Relaxed point defects in SiC (P3m1)

Each is one defect in a periodic cell, named by the atoms that it adds and removes. Nearby atoms may have rearranged, and its site needn't be the most stable one. Unless it was free, the lattice is the bulk crystal's, which may come from another functional.

One interstitial Be atom (BeC126Si126, charge -2), relaxed in r2SCAN:
253
Lattice="9.2364 0 0 4.6182 7.9989 0 0 0 35.2431" pbc="T T T"
Si 0.004 0.004 -0.003
Si 3.082 0.003 -0.002
Si 6.163 0.004 -0.001
Si 1.543 2.67 -0.002
Si 4.623 2.671 -0.002
Si 7.702 2.67 -0.002
Si 3.083 5.338 -0.001
Si 6.161 5.337 -0.002
Si 9.24 5.337 -0.003
C 0.01 0.011 1.884
C 3.089 0.011 1.884
C 6.169 0.011 1.885
C 1.549 2.677 1.884
C 4.628 2.677 1.882
C 7.707 2.676 1.884
C 3.089 5.345 1.885
C 6.167 5.344 1.884
C 9.247 5.344 1.88
Si 3.093 1.793 2.52
Si 6.17 1.793 2.52
Si 9.25 1.79 2.522
Si 4.631 4.458 2.52
Si 7.712 4.46 2.517
Si 10.788 4.46 2.518
Si 6.169 7.126 2.522
Si 9.25 7.124 2.519
Si 12.331 7.127 2.523
C 3.104 1.803 4.408
C 6.182 1.803 4.409
C 9.261 1.799 4.417
C 4.643 4.469 4.408
C 7.724 4.471 4.402
C 10.799 4.471 4.404
C 6.18 7.137 4.417
C 9.262 7.133 4.404
C 12.344 7.137 4.421
Si 3.104 0.02 5.035
Si 6.175 0.021 5.036
Si 1.561 2.693 5.035
Si 4.64 2.688 5.043
Si 7.718 2.694 5.034
Si 3.098 5.351 5.035
Si 6.184 5.351 5.033
Si 9.257 5.354 5.044
Si 0.023 0.023 5.052
C 3.109 0.007 6.913
C 6.158 0.008 6.916
C 4.633 2.681 6.923
C 7.712 2.699 6.915
C 10.791 2.699 6.914
C 6.187 5.339 6.915
C 9.253 5.349 6.923
C 12.318 5.338 6.917
C 0.017 0.018 6.979
Si 1.629 0.945 7.497
Si 7.634 0.945 7.499
Si 4.631 6.146 7.498
Si 4.627 0.902 7.556
Si 3.091 3.562 7.556
Si 6.166 3.564 7.555
Si 9.25 3.575 7.551
Si 7.717 6.231 7.551
Si 10.781 6.229 7.556
Be 0.009 0.003 8.812
C 1.501 0.867 9.421
C 4.621 0.888 9.437
C 7.739 0.865 9.424
C 3.079 3.559 9.436
C 6.164 3.56 9.435
C 9.24 3.574 9.435
C 7.715 6.215 9.435
C 10.764 6.214 9.437
C 4.618 6.272 9.424
Si 3.085 1.778 10.055
Si 6.151 1.776 10.062
Si 9.232 1.859 10.124
Si 4.616 4.437 10.063
Si 7.693 4.44 10.066
Si 10.781 4.442 10.064
Si 6.23 7.062 10.124
Si 9.239 7.112 10.064
Si 12.24 7.066 10.124
C 3.058 1.758 11.944
C 6.15 1.759 11.947
C 4.605 4.436 11.948
C 9.223 1.766 11.975
C 7.685 4.429 11.955
C 10.762 4.428 11.954
C 6.147 7.092 11.975
C 9.223 7.094 11.954
C 12.299 7.093 11.976
Si 4.601 2.647 12.567
Si 7.674 2.653 12.59
Si 10.765 2.651 12.589
Si 6.144 5.305 12.59
Si 9.221 5.314 12.584
Si 12.298 5.306 12.589
Si 7.687 7.982 12.589
Si 10.753 7.983 12.588
Si 13.839 7.98 12.587
C 4.591 2.636 14.47
C 7.669 2.638 14.482
C 10.751 2.637 14.482
C 6.132 5.301 14.482
C 9.211 5.304 14.481
C 12.29 5.302 14.481
C 7.672 7.97 14.481
C 10.749 7.97 14.481
C 13.829 7.969 14.479
Si 3.058 1.752 15.107
Si 6.134 1.753 15.106
Si 9.214 1.752 15.107
Si 4.596 4.417 15.106
Si 7.676 4.418 15.11
Si 10.754 4.419 15.109
Si 6.136 7.084 15.107
Si 9.215 7.085 15.109
Si 12.293 7.084 15.107
C 3.067 1.761 16.995
C 6.144 1.761 16.995
C 9.224 1.761 16.995
C 4.605 4.425 16.994
C 7.685 4.427 16.997
C 10.763 4.427 16.996
C 6.145 7.093 16.995
C 9.224 7.093 16.996
C 12.302 7.093 16.994
Si 1.53 0.875 17.621
Si 4.608 0.874 17.621
Si 7.687 0.875 17.619
Si 3.068 3.541 17.621
Si 6.148 3.541 17.621
Si 9.227 3.542 17.622
Si 4.608 6.207 17.62
Si 7.688 6.208 17.623
Si 10.765 6.207 17.622
C 1.535 0.883 19.51
C 4.614 0.883 19.511
C 7.693 0.884 19.51
C 3.075 3.549 19.512
C 6.153 3.549 19.511
C 9.232 3.549 19.512
C 4.614 6.215 19.51
C 7.693 6.216 19.512
C 10.771 6.216 19.512
Si 1.537 2.664 20.132
Si 4.617 2.664 20.133
Si 7.695 2.664 20.132
Si 3.078 5.33 20.132
Si 6.156 5.33 20.132
Si 9.234 5.33 20.132
Si 4.616 7.996 20.131
Si 7.695 7.996 20.132
Si 10.775 7.997 20.132
C 3.081 0.005 22.025
C 6.16 0.005 22.025
C 9.238 0.005 22.024
C 4.62 2.672 22.026
C 7.699 2.671 22.025
C 10.778 2.672 22.025
C 3.081 5.338 22.025
C 6.159 5.338 22.025
C 9.238 5.338 22.026
Si 9.24 1.786 22.65
Si 6.162 7.119 22.65
Si 12.319 7.119 22.65
Si 3.083 1.787 22.651
Si 6.162 1.786 22.651
Si 4.622 4.453 22.651
Si 7.701 4.453 22.651
Si 10.78 4.453 22.651
Si 9.241 7.12 22.651
C 3.085 1.793 24.55
C 6.164 1.793 24.549
C 9.242 1.793 24.549
C 4.624 4.459 24.55
C 7.703 4.459 24.549
C 10.782 4.459 24.55
C 6.164 7.125 24.549
C 9.243 7.125 24.55
C 12.321 7.125 24.548
Si 3.082 0.011 25.17
Si 6.161 0.012 25.17
Si 9.24 0.012 25.17
Si 4.622 2.678 25.171
Si 7.701 2.678 25.171
Si 10.779 2.678 25.171
Si 6.161 5.344 25.171
Si 9.24 5.344 25.171
Si 12.319 5.345 25.171
C 3.08 0.007 27.061
C 6.158 0.007 27.061
C 9.237 0.007 27.061
C 4.619 2.673 27.062
C 7.698 2.673 27.061
C 10.777 2.673 27.061
C 6.158 5.339 27.062
C 9.237 5.339 27.062
C 12.316 5.339 27.062
Si 1.538 0.893 27.685
Si 4.617 0.893 27.685
Si 7.696 0.893 27.685
Si 3.077 3.559 27.686
Si 6.156 3.559 27.686
Si 9.235 3.559 27.685
Si 4.617 6.226 27.685
Si 7.695 6.226 27.685
Si 10.775 6.226 27.685
C 1.537 0.889 29.575
C 4.616 0.888 29.576
C 7.694 0.888 29.575
C 3.076 3.555 29.576
C 6.155 3.555 29.576
C 9.234 3.555 29.575
C 4.616 6.221 29.575
C 7.694 6.221 29.575
C 10.773 6.221 29.575
Si 3.075 1.773 30.206
Si 6.153 1.773 30.205
Si 9.232 1.773 30.204
Si 4.614 4.44 30.206
Si 7.693 4.44 30.205
Si 10.771 4.44 30.205
Si 6.153 7.107 30.204
Si 9.232 7.106 30.205
Si 12.311 7.106 30.204
C 3.074 1.768 32.1
C 6.152 1.768 32.1
C 9.231 1.768 32.098
C 4.613 4.434 32.1
C 7.692 4.434 32.099
C 10.771 4.434 32.099
C 6.152 7.1 32.098
C 9.231 7.101 32.099
C 12.31 7.1 32.098
Si 1.537 0.883 32.726
Si 4.616 0.883 32.727
Si 7.695 0.883 32.726
Si 3.076 3.549 32.727
Si 6.156 3.549 32.727
Si 9.234 3.549 32.726
Si 4.616 6.216 32.726
Si 7.694 6.216 32.726
Si 10.774 6.216 32.726
C 1.541 0.89 34.611
C 4.62 0.889 34.613
C 7.699 0.89 34.611
C 3.08 3.557 34.613
C 6.159 3.556 34.612
C 9.238 3.556 34.611
C 4.62 6.223 34.611
C 7.699 6.222 34.61
C 10.777 6.222 34.611

One interstitial Be atom (BeC280Si280, charge +2), relaxed in r2SCAN:
561
Lattice="-6.1576 -10.6652 0 12.3152 -5.3326 0 1.5394 -7.9989 35.2431" pbc="T T T"
C 6.156 -15.999 1.876
C 1.541 -13.331 1.877
C 4.616 -13.33 1.875
C 7.699 -13.331 1.895
C -3.077 -10.663 1.895
C 0.005 -10.666 1.876
C 3.081 -10.664 1.877
C 6.157 -10.662 1.875
C 9.238 -10.66 1.876
C -1.538 -7.998 1.895
C 1.544 -7.997 1.875
C 4.62 -7.997 1.877
C 7.698 -7.997 1.878
C 10.776 -7.998 1.878
C 0.004 -5.33 1.876
C 3.081 -5.332 1.877
C 6.159 -5.332 1.877
C 9.236 -5.332 1.878
C 1.541 -2.668 1.876
C 4.621 -2.668 1.876
Si 3.077 -14.221 2.502
Si 6.146 -14.224 2.489
Si -4.626 -11.561 2.489
Si -1.527 -11.562 2.49
Si 1.546 -11.557 2.502
Si 4.619 -11.552 2.5
Si 7.695 -11.54 2.489
Si -3.077 -8.887 2.493
Si 0.015 -8.892 2.489
Si 3.085 -8.887 2.502
Si 6.158 -8.883 2.502
Si 9.236 -8.881 2.502
Si -1.536 -6.207 2.489
Si 1.544 -6.22 2.501
Si 4.621 -6.221 2.504
Si 7.697 -6.22 2.504
Si 10.771 -6.222 2.502
Si 0 -3.553 2.5
Si 3.081 -3.557 2.501
Si 6.161 -3.558 2.502
C 0.005 -14.223 4.402
C 3.077 -14.221 4.402
C 6.141 -14.226 4.394
C -4.631 -11.565 4.394
C -1.522 -11.566 4.394
C 1.543 -11.555 4.403
C 4.621 -11.554 4.401
C 7.695 -11.534 4.394
C 0.021 -8.894 4.394
C 3.086 -8.888 4.402
C 6.159 -8.883 4.402
C 9.237 -8.885 4.404
C -1.535 -6.201 4.394
C 1.542 -6.22 4.402
C 4.62 -6.22 4.403
C 7.699 -6.221 4.403
C 10.775 -6.221 4.404
C -0.001 -3.553 4.402
C 3.08 -3.554 4.402
C -3.077 -8.887 4.46
Si 6.147 -16.003 5.025
Si -1.531 -13.348 5.024
Si 1.541 -13.334 5.027
Si 4.602 -13.327 5.024
Si 7.621 -13.285 4.958
Si -3.076 -10.754 4.958
Si 0.014 -10.671 5.024
Si 3.082 -10.664 5.026
Si 9.237 -10.651 5.025
Si 6.147 -10.65 5.024
Si -1.459 -7.954 4.957
Si 1.56 -7.995 5.023
Si 4.621 -7.995 5.027
Si 7.696 -7.994 5.028
Si 10.775 -7.997 5.028
Si 0.013 -5.322 5.024
Si 3.085 -5.334 5.026
Si 6.16 -5.334 5.028
Si 9.233 -5.332 5.028
Si 1.538 -2.681 5.024
Be -3.076 -8.888 6.29
C 3.076 -15.999 6.917
C 6.14 -16.008 6.917
C 7.744 -13.357 6.898
C -1.538 -13.319 6.914
C 1.548 -13.335 6.916
C 4.632 -13.336 6.914
C 0.023 -10.676 6.916
C 3.088 -10.668 6.916
C 6.17 -10.672 6.914
C -3.077 -10.612 6.898
C 9.237 -10.643 6.917
C -1.583 -8.024 6.898
C 1.531 -8.003 6.913
C 4.618 -8.001 6.916
C 7.694 -7.993 6.917
C 10.774 -7.997 6.917
C -0.007 -5.337 6.914
C 3.079 -5.332 6.916
C 6.155 -5.328 6.917
C 1.541 -2.657 6.915
Si 7.619 -15.154 7.614
Si 1.538 -15.112 7.552
Si 4.6 -15.11 7.556
Si -3.076 -12.451 7.552
Si 0.015 -12.458 7.555
Si 3.084 -12.443 7.552
Si 6.152 -12.437 7.552
Si 9.237 -12.35 7.614
Si -1.457 -9.822 7.614
Si 1.562 -9.778 7.554
Si 4.622 -9.776 7.551
Si 7.689 -9.757 7.556
Si 10.783 -9.762 7.556
Si 0.01 -7.106 7.552
Si 3.081 -7.109 7.55
Si 6.154 -7.105 7.551
Si 9.233 -7.108 7.553
Si 12.307 -7.122 7.556
Si 1.545 -4.446 7.552
Si 4.617 -4.444 7.551
C 6.157 -17.776 9.437
C 1.54 -15.11 9.435
C 4.617 -15.11 9.437
C -3.078 -12.432 9.429
C 0.004 -12.444 9.436
C 3.083 -12.444 9.434
C 6.169 -12.448 9.429
C 1.544 -9.777 9.435
C 4.622 -9.778 9.434
C 7.698 -9.774 9.437
C 10.777 -9.775 9.437
C -0.008 -7.115 9.428
C 3.079 -7.111 9.433
C 6.157 -7.109 9.435
C 9.236 -7.11 9.436
C 1.539 -4.443 9.433
C 4.618 -4.441 9.433
C 7.693 -15.111 9.456
C 9.237 -12.436 9.456
C -1.533 -9.779 9.455
Si 4.615 -16.888 10.074
Si 0.002 -14.224 10.072
Si 3.075 -14.221 10.072
Si 6.144 -14.218 10.083
Si -4.622 -11.565 10.084
Si -1.532 -11.566 10.083
Si 1.545 -11.556 10.072
Si 4.618 -11.552 10.068
Si 7.689 -11.542 10.084
Si -3.078 -8.887 10.081
Si 0.016 -8.887 10.083
Si 3.084 -8.887 10.071
Si 6.156 -8.883 10.072
Si 9.236 -8.883 10.074
Si -1.531 -6.211 10.084
Si 1.543 -6.221 10.067
Si 4.619 -6.22 10.069
Si 7.696 -6.221 10.071
Si 0.002 -3.556 10.075
Si 3.081 -3.557 10.067
C -3.078 -14.218 11.947
C 4.621 -11.556 11.948
C 1.538 -6.222 11.947
C 4.619 -6.221 11.949
C 4.618 -16.887 11.952
C 7.697 -16.888 11.956
C 0.001 -14.221 11.951
C 3.079 -14.221 11.951
C 6.157 -14.22 11.955
C 9.237 -14.22 11.952
C -1.538 -11.556 11.955
C 1.541 -11.555 11.95
C 7.697 -11.553 11.956
C 10.777 -11.553 11.956
C 0.002 -8.887 11.955
C 3.081 -8.888 11.95
C 6.159 -8.887 11.952
C 9.237 -8.887 11.952
C 12.316 -8.888 11.953
C 7.698 -6.222 11.951
Si 3.078 -15.998 12.592
Si 6.155 -15.999 12.594
Si -4.617 -13.334 12.594
Si -1.538 -13.335 12.593
Si 1.54 -13.333 12.591
Si 4.615 -13.331 12.593
Si 7.695 -13.33 12.595
Si -3.078 -10.667 12.595
Si 0.004 -10.667 12.593
Si 3.081 -10.665 12.589
Si 6.156 -10.663 12.594
Si 9.237 -10.662 12.595
Si -1.537 -7.998 12.595
Si 1.544 -7.998 12.592
Si 4.62 -7.998 12.591
Si 7.697 -7.998 12.592
Si 10.776 -7.999 12.593
Si 0.003 -5.332 12.594
Si 3.08 -5.333 12.587
Si 6.159 -5.334 12.591
C 0.001 -15.998 14.477
C 3.079 -15.999 14.478
C 6.158 -15.998 14.479
C -4.618 -13.332 14.478
C -1.539 -13.332 14.478
C 1.539 -13.332 14.477
C 4.618 -13.332 14.478
C 7.697 -13.332 14.478
C -3.079 -10.665 14.478
C 0 -10.665 14.477
C 3.08 -10.666 14.476
C 6.157 -10.665 14.478
C 9.237 -10.666 14.479
C -1.539 -7.999 14.478
C 1.54 -7.999 14.477
C 4.619 -7.999 14.477
C 7.698 -8 14.478
C 10.777 -7.999 14.478
C 0.001 -5.333 14.479
C 3.079 -5.332 14.474
Si 1.54 -16.887 15.109
Si 4.618 -16.887 15.11
Si 7.697 -16.887 15.111
Si -3.078 -14.222 15.11
Si 0.001 -14.221 15.109
Si 3.078 -14.222 15.109
Si 6.157 -14.221 15.11
Si 9.236 -14.221 15.111
Si -1.539 -11.555 15.11
Si 1.541 -11.555 15.109
Si 4.618 -11.554 15.11
Si 7.697 -11.554 15.111
Si 10.776 -11.554 15.111
Si 0.001 -8.888 15.109
Si 3.08 -8.888 15.108
Si 6.158 -8.887 15.109
Si 9.237 -8.887 15.11
Si 12.316 -8.888 15.111
Si 1.541 -6.221 15.109
Si 4.619 -6.221 15.108
C 1.54 -16.887 16.991
C 4.619 -16.887 16.991
C 7.698 -16.887 16.991
C -3.078 -14.22 16.991
C 0.001 -14.22 16.991
C 3.08 -14.221 16.991
C 6.158 -14.221 16.991
C 9.237 -14.221 16.991
C -1.538 -11.554 16.99
C 1.541 -11.554 16.99
C 4.619 -11.555 16.991
C 7.697 -11.554 16.991
C 10.776 -11.554 16.991
C 0.001 -8.888 16.99
C 3.08 -8.888 16.99
C 6.158 -8.888 16.991
C 9.237 -8.888 16.991
C 12.316 -8.888 16.992
C 1.54 -6.222 16.99
C 4.619 -6.221 16.99
Si 3.079 -17.776 17.623
Si 6.158 -17.776 17.623
Si -1.538 -15.109 17.622
Si 1.54 -15.11 17.622
Si 4.619 -15.11 17.623
Si 7.698 -15.109 17.623
Si -3.078 -12.443 17.622
Si 0.001 -12.443 17.622
Si 3.08 -12.443 17.622
Si 6.158 -12.443 17.623
Si 9.237 -12.443 17.623
Si -1.538 -9.777 17.622
Si 1.541 -9.777 17.622
Si 4.619 -9.777 17.622
Si 7.698 -9.777 17.623
Si 10.776 -9.777 17.623
Si 0.001 -7.11 17.622
Si 3.08 -7.11 17.622
Si 6.158 -7.111 17.622
Si 1.541 -4.444 17.622
C 3.08 -17.775 19.506
C 6.158 -17.776 19.506
C -4.617 -15.109 19.506
C -1.538 -15.109 19.506
C 1.54 -15.109 19.506
C 4.619 -15.109 19.506
C 7.698 -15.109 19.506
C -3.078 -12.443 19.506
C 0.001 -12.443 19.506
C 3.08 -12.443 19.506
C 6.159 -12.443 19.506
C 9.237 -12.443 19.506
C -1.538 -9.776 19.506
C 1.541 -9.776 19.506
C 4.619 -9.777 19.506
C 7.698 -9.776 19.506
C 10.776 -9.777 19.506
C 0.001 -7.11 19.506
C 3.08 -7.11 19.506
C 6.158 -7.11 19.506
Si 4.619 -18.664 20.135
Si 7.698 -18.664 20.135
Si -3.078 -15.998 20.135
Si 0.001 -15.998 20.135
Si 3.08 -15.998 20.135
Si 6.159 -15.998 20.135
Si 9.238 -15.998 20.135
Si -1.538 -13.331 20.135
Si 1.541 -13.332 20.135
Si 4.619 -13.332 20.135
Si 7.698 -13.332 20.135
Si 10.777 -13.332 20.135
Si 0.001 -10.665 20.135
Si 3.08 -10.666 20.135
Si 6.159 -10.665 20.135
Si 9.237 -10.666 20.135
Si 12.316 -10.665 20.135
Si 1.541 -7.999 20.135
Si 4.619 -7.999 20.135
Si 7.698 -7.999 20.135
C 4.619 -18.664 22.02
C 7.698 -18.664 22.02
C -3.078 -15.997 22.02
C 0.001 -15.997 22.02
C 3.08 -15.997 22.02
C 6.159 -15.998 22.02
C 9.238 -15.998 22.02
C -1.538 -13.331 22.02
C 1.541 -13.331 22.02
C 4.619 -13.331 22.02
C 7.698 -13.331 22.02
C 10.777 -13.331 22.02
C 0.001 -10.665 22.02
C 3.08 -10.665 22.02
C 6.159 -10.665 22.02
C 9.237 -10.665 22.02
C 12.316 -10.665 22.02
C 1.541 -7.998 22.02
C 4.619 -7.998 22.02
C 7.698 -7.998 22.02
Si 6.159 -19.553 22.651
Si -1.538 -16.886 22.651
Si 1.54 -16.886 22.651
Si 4.619 -16.886 22.651
Si 7.698 -16.886 22.651
Si -3.078 -14.22 22.651
Si 0.001 -14.22 22.651
Si 3.08 -14.22 22.652
Si 6.159 -14.22 22.651
Si 9.238 -14.22 22.651
Si -1.538 -11.554 22.651
Si 1.541 -11.554 22.651
Si 4.619 -11.554 22.652
Si 7.698 -11.554 22.651
Si 10.777 -11.554 22.651
Si 0.001 -8.887 22.651
Si 3.08 -8.887 22.651
Si 6.159 -8.887 22.651
Si 9.237 -8.888 22.651
Si 1.541 -6.221 22.651
C 3.08 -19.552 24.544
C 6.159 -19.552 24.544
C -1.539 -16.886 24.544
C 1.54 -16.886 24.544
C 4.619 -16.886 24.544
C 7.698 -16.886 24.544
C -3.078 -14.22 24.544
C 0.001 -14.22 24.544
C 3.08 -14.219 24.544
C 6.159 -14.22 24.544
C 9.238 -14.22 24.544
C -1.538 -11.554 24.544
C 1.541 -11.554 24.544
C 4.619 -11.553 24.544
C 7.698 -11.554 24.544
C 10.777 -11.553 24.544
C 0.001 -8.887 24.544
C 3.08 -8.887 24.544
C 6.159 -8.887 24.544
C 1.54 -6.221 24.544
Si 1.54 -18.663 25.167
Si 4.619 -18.664 25.167
Si 7.698 -18.664 25.167
Si -3.078 -15.997 25.168
Si 0.001 -15.997 25.168
Si 3.08 -15.997 25.167
Si 6.159 -15.997 25.167
Si 9.237 -15.997 25.167
Si -1.539 -13.331 25.168
Si 1.54 -13.331 25.168
Si 4.62 -13.331 25.168
Si 7.698 -13.331 25.167
Si 10.777 -13.331 25.167
Si 0.001 -10.665 25.168
Si 3.08 -10.664 25.168
Si 6.159 -10.664 25.168
Si 9.237 -10.665 25.167
Si 12.316 -10.665 25.167
Si 1.54 -7.998 25.168
Si 4.619 -7.998 25.168
C 6.158 -21.33 27.057
C 1.54 -18.664 27.057
C 4.619 -18.664 27.057
C 7.698 -18.664 27.057
C -3.078 -15.997 27.057
C 0.001 -15.997 27.057
C 3.08 -15.997 27.057
C 6.158 -15.998 27.057
C 9.237 -15.997 27.056
C -1.538 -13.331 27.057
C 1.541 -13.331 27.057
C 4.619 -13.331 27.057
C 7.698 -13.331 27.056
C 10.777 -13.331 27.056
C 0.001 -10.665 27.057
C 3.08 -10.665 27.057
C 6.159 -10.665 27.057
C 9.237 -10.665 27.057
C 1.541 -7.998 27.057
C 4.619 -7.999 27.057
Si 4.619 -20.441 27.68
Si 7.698 -20.441 27.68
Si 0.001 -17.775 27.68
Si 3.079 -17.775 27.68
Si 6.158 -17.775 27.68
Si 9.237 -17.775 27.68
Si -1.539 -15.108 27.68
Si 1.54 -15.109 27.68
Si 4.619 -15.109 27.68
Si 7.698 -15.109 27.679
Si 10.777 -15.108 27.679
Si 0.001 -12.442 27.68
Si 3.08 -12.443 27.68
Si 6.159 -12.442 27.68
Si 9.237 -12.442 27.679
Si 12.316 -12.442 27.68
Si 1.541 -9.776 27.68
Si 4.619 -9.776 27.68
Si 7.698 -9.776 27.68
Si 3.08 -7.109 27.68
C 4.619 -20.441 29.571
C 7.699 -20.441 29.571
C -3.077 -17.775 29.571
C 0.001 -17.775 29.571
C 3.08 -17.775 29.571
C 6.159 -17.775 29.571
C 9.238 -17.775 29.571
C -1.538 -15.109 29.571
C 1.54 -15.109 29.571
C 4.619 -15.109 29.571
C 7.698 -15.109 29.57
C 10.777 -15.109 29.57
C 0.002 -12.442 29.571
C 3.08 -12.443 29.571
C 6.159 -12.442 29.571
C 9.238 -12.443 29.57
C 12.317 -12.442 29.571
C 1.541 -9.776 29.571
C 4.619 -9.776 29.571
C 7.698 -9.776 29.571
Si 7.698 -22.218 30.197
Si 0.001 -19.552 30.197
Si 3.08 -19.553 30.196
Si 6.159 -19.553 30.197
Si 9.238 -19.552 30.197
Si -1.538 -16.886 30.197
Si 1.54 -16.886 30.197
Si 4.619 -16.886 30.196
Si 7.698 -16.886 30.196
Si 10.777 -16.886 30.196
Si 0.001 -14.22 30.197
Si 3.08 -14.22 30.197
Si 6.159 -14.22 30.196
Si 9.237 -14.22 30.196
Si 12.316 -14.219 30.196
Si 1.541 -11.553 30.196
Si 4.62 -11.553 30.197
Si 7.698 -11.554 30.196
Si 10.777 -11.554 30.196
Si 3.08 -8.887 30.197
C 7.699 -22.219 32.096
C 0.001 -19.552 32.096
C 3.08 -19.552 32.094
C 6.16 -19.553 32.096
C 9.238 -19.552 32.096
C -1.538 -16.886 32.097
C 1.54 -16.886 32.096
C 4.619 -16.886 32.094
C 7.698 -16.886 32.094
C 10.777 -16.886 32.094
C 0.001 -14.219 32.096
C 3.079 -14.22 32.096
C 6.158 -14.219 32.094
C 9.237 -14.22 32.094
C 12.316 -14.22 32.094
C 1.541 -11.553 32.094
C 4.619 -11.552 32.096
C 7.698 -11.553 32.094
C 10.777 -11.554 32.094
C 3.08 -8.886 32.096
Si 1.541 -20.442 32.711
Si 4.62 -20.442 32.711
Si 7.699 -20.442 32.713
Si -3.077 -17.774 32.713
Si 0.001 -17.775 32.713
Si 3.081 -17.775 32.711
Si 6.159 -17.775 32.711
Si 9.238 -17.774 32.711
Si -1.538 -15.108 32.713
Si 1.54 -15.109 32.713
Si 4.62 -15.109 32.711
Si 7.698 -15.108 32.711
Si 10.776 -15.108 32.711
Si 0.001 -12.441 32.711
Si 3.08 -12.442 32.711
Si 6.159 -12.442 32.711
Si 9.237 -12.443 32.712
Si 12.316 -12.442 32.711
Si 1.54 -9.776 32.711
Si 4.62 -9.775 32.713
C 6.158 -23.107 34.606
C 1.541 -20.442 34.606
C 4.619 -20.441 34.606
C 7.7 -20.442 34.611
C -3.077 -17.774 34.611
C 0.001 -17.775 34.611
C 3.081 -17.775 34.606
C 6.159 -17.774 34.606
C 9.237 -17.773 34.606
C -1.538 -15.108 34.611
C 1.539 -15.109 34.611
C 4.62 -15.108 34.605
C 7.698 -15.108 34.606
C 10.776 -15.108 34.606
C 0.002 -12.441 34.606
C 3.081 -12.442 34.605
C 6.159 -12.442 34.605
C 9.237 -12.442 34.606
C 1.54 -9.776 34.606
C 4.62 -9.774 34.611
Si 3.081 -21.331 35.224
Si 6.157 -21.33 35.222
Si -1.538 -18.662 35.226
Si 1.544 -18.665 35.221
Si 4.62 -18.664 35.224
Si 7.697 -18.661 35.222
Si -3.076 -15.997 35.226
Si 0 -15.998 35.226
Si 3.083 -15.997 35.223
Si 6.159 -15.997 35.225
Si 9.237 -15.995 35.225
Si -1.538 -13.327 35.221
Si 1.542 -13.329 35.222
Si 4.62 -13.331 35.225
Si 7.698 -13.331 35.225
Si 10.775 -13.331 35.225
Si 0 -10.663 35.224
Si 3.079 -10.666 35.222
Si 6.16 -10.667 35.223
Si 1.538 -7.999 35.221
